Relaxed surfaces of Ga3LiCo2 (P-3m1)

Miller indices refer to the conventional cell with roughly a = 4.0 Å, c = 4.9 Å. A slab's termination, or an adsorbate's site, needn't be the most stable one. Unless it was free, the lattice is the bulk crystal's, which may come from another functional.

A (0001) slab (12 Co, 18 Ga and 6 Li atoms), relaxed in r2SCAN:
36
Lattice="4.0798 0 0 0 7.066 0 0 0 29.0389" pbc="T T F"
Li 2.04 3.54 6.78
Ga 0 2.275 7.922
Ga 2.04 5.97 7.899
Co 0 4.691 8.699
Co 2.04 1.219 8.803
Ga 0 7.058 9.318
Ga 2.04 3.553 9.462
Co 0 2.342 10.38
Co 2.04 5.895 10.36
Ga 2.04 1.184 11.212
Ga 0 4.699 11.159
Li 0 7.058 11.937
Li 2.04 3.549 12.013
Ga 0 2.36 12.849
Ga 2.04 5.911 12.85
Co 2.04 1.199 13.745
Co 0 4.728 13.727
Ga 0 0.006 14.502
Ga 2.04 3.548 14.537
Co 0 2.355 15.293
Co 2.04 5.891 15.312
Ga 2.04 1.193 16.19
Ga 0 4.708 16.189
Li 0 0.005 17.026
Li 2.04 3.561 17.102
Ga 0 2.37 17.826
Ga 2.04 5.92 17.88
Co 2.04 1.211 18.658
Co 0 4.725 18.679
Ga 0 0.001 19.576
Ga 2.04 3.562 19.721
Co 0 2.335 20.236
Co 2.04 5.929 20.34
Ga 2.04 1.278 21.117
Ga 0 4.65 21.14
Li 0 0.014 22.259

A (0001) slab (12 Co, 18 Ga and 6 Li atoms), relaxed in r2SCAN with the first 12 atoms held:
36
Lattice="4.0798 0 0 0 7.066 0 0 0 28.2238" pbc="T T F"
Li 0 0.008 12.023
Li 2.04 3.541 12.023
Ga 0 2.372 12.838
Ga 2.04 5.905 12.838
Co 2.04 1.198 13.734
Co 0 4.731 13.734
Ga 0 0.01 14.519
Ga 2.04 3.543 14.519
Co 0 2.355 15.305
Co 2.04 5.888 15.305
Ga 2.04 1.182 16.201
Ga 0 4.715 16.201
Li 0 0.016 6.8
Li 2.04 3.549 6.8
Ga 0 2.369 7.945
Ga 2.04 5.902 7.945
Co 2.04 1.198 8.671
Co 0 4.731 8.671
Ga 0 0.013 9.474
Ga 2.04 3.546 9.474
Co 0 2.357 10.358
Co 2.04 5.89 10.358
Ga 2.04 1.18 11.173
Ga 0 4.713 11.173
Li 0 0.013 17.1
Li 2.04 3.546 17.1
Ga 0 2.372 17.833
Ga 2.04 5.905 17.833
Co 2.04 1.195 18.675
Co 0 4.728 18.675
Ga 0 0.008 19.738
Ga 2.04 3.541 19.738
Co 0 2.362 20.221
Co 2.04 5.895 20.221
Ga 2.04 1.187 21.148
Ga 0 4.72 21.148

A (01-12) slab (12 Co, 18 Ga and 6 Li atoms), relaxed in r2SCAN:
36
Lattice="4.0798 0 0 0 8.6479 0 0 0 24.3481" pbc="T T F"
Li 2.04 4.262 6.269
Ga 0 0.016 6.763
Ga 0 2.655 7.035
Ga 0 5.892 7.037
Co 2.04 7.328 7.145
Co 2.04 1.276 7.22
Ga 2.04 2.918 8.99
Ga 2.04 5.725 8.986
Co 0 4.307 9.112
Li 0 7.279 9.094
Ga 2.04 0.011 9.208
Co 0 1.459 9.189
Co 2.04 4.351 11.033
Li 2.04 1.505 11.142
Ga 0 5.766 11.145
Ga 0 0.031 11.186
Ga 0 2.886 11.175
Co 2.04 7.17 11.192
Ga 2.04 0.009 13.203
Ga 2.04 2.889 13.173
Li 0 4.271 13.205
Ga 2.04 5.744 13.162
Co 0 7.253 13.155
Co 0 1.425 13.315
Ga 0 5.764 15.14
Co 2.04 1.468 15.236
Co 2.04 4.317 15.159
Li 2.04 7.144 15.254
Ga 0 0.05 15.362
Ga 0 2.857 15.357
Co 0 4.499 17.128
Co 0 7.096 17.203
Ga 2.04 3.121 17.313
Ga 2.04 8.531 17.311
Ga 2.04 5.76 17.585
Li 0 1.514 18.079

A (10-10) slab (16 Co, 24 Ga and 8 Li atoms, net moment 0.5 μB), relaxed in r2SCAN:
48
Lattice="4.993 0 0 0 8.1596 0 0 0 28.1921" pbc="T T F"
Li 4.937 2.04 6.82
Ga 0.284 6.12 7.137
Ga 3.289 4.092 8.131
Ga 3.289 8.147 8.131
Co 0.747 4.123 8.317
Co 0.747 8.116 8.317
Ga 1.736 2.04 9.119
Co 4.247 2.04 9.306
Ga 1.852 6.12 9.254
Co 4.298 6.12 9.524
Li 2.452 0.03 10.536
Li 2.452 4.05 10.536
Ga 4.958 0.053 10.595
Ga 4.958 4.027 10.595
Ga 3.33 2.04 11.695
Co 0.758 6.12 11.705
Co 0.818 2.04 11.753
Ga 3.265 6.12 11.775
Co 4.194 0 12.918
Ga 1.673 4.084 12.919
Co 4.194 4.08 12.918
Ga 1.673 8.155 12.919
Ga 0.008 2.04 14.086
Li 2.509 2.04 14.051
Li 2.462 6.12 14.142
Ga 4.963 6.12 14.106
Co 0.777 0 15.274
Ga 3.298 0.004 15.273
Co 0.777 4.079 15.274
Ga 3.298 4.075 15.273
Ga 1.706 2.04 16.417
Co 4.153 6.12 16.439
Co 4.213 2.04 16.487
Ga 1.642 6.12 16.497
Ga 0.013 4.133 17.597
Ga 0.013 8.107 17.597
Li 2.519 4.11 17.656
Li 2.519 8.13 17.656
Co 0.673 2.04 18.668
Ga 3.119 2.04 18.938
Co 0.724 6.12 18.886
Ga 3.235 6.12 19.074
Co 4.224 0.044 19.875
Co 4.224 4.036 19.875
Ga 1.682 0.012 20.061
Ga 1.682 4.068 20.061
Ga 4.687 2.04 21.055
Li 0.035 6.12 21.372

A (11-20) slab (12 Co, 18 Ga and 6 Li atoms), relaxed in r2SCAN:
36
Lattice="4.993 0 0 -0.0073 7.066 0 0 0 24.2595" pbc="T T F"
Li 2.496 0 5.786
Ga 0 0 7.013
Ga 1.703 2.348 6.956
Ga 3.283 4.718 6.956
Co 4.237 2.346 7.051
Co 0.749 4.72 7.051
Ga 3.245 1.095 8.908
Ga 1.74 5.971 8.908
Ga -0.004 3.533 9.068
Li 2.493 3.533 9.086
Co 0.734 1.193 9.151
Co 4.252 5.873 9.151
Li 2.496 0 11.032
Co 4.185 2.331 11.081
Ga 1.68 2.371 11.134
Co 0.801 4.736 11.081
Ga 3.306 4.695 11.134
Ga 0 0 11.158
Ga 3.309 1.162 13.126
Ga -0.004 3.533 13.101
Ga 1.676 5.904 13.126
Co 0.804 1.202 13.179
Li 2.493 3.533 13.227
Co 4.181 5.864 13.179
Co 4.256 2.34 15.109
Co 0.73 4.726 15.109
Ga 0 0 15.192
Li 2.496 0 15.173
Ga 1.744 2.438 15.352
Ga 3.242 4.628 15.352
Co 0.753 1.187 17.209
Ga -0.004 3.533 17.246
Co 4.233 5.879 17.209
Ga 3.286 1.185 17.304
Ga 1.7 5.881 17.304
Li 2.493 3.533 18.474
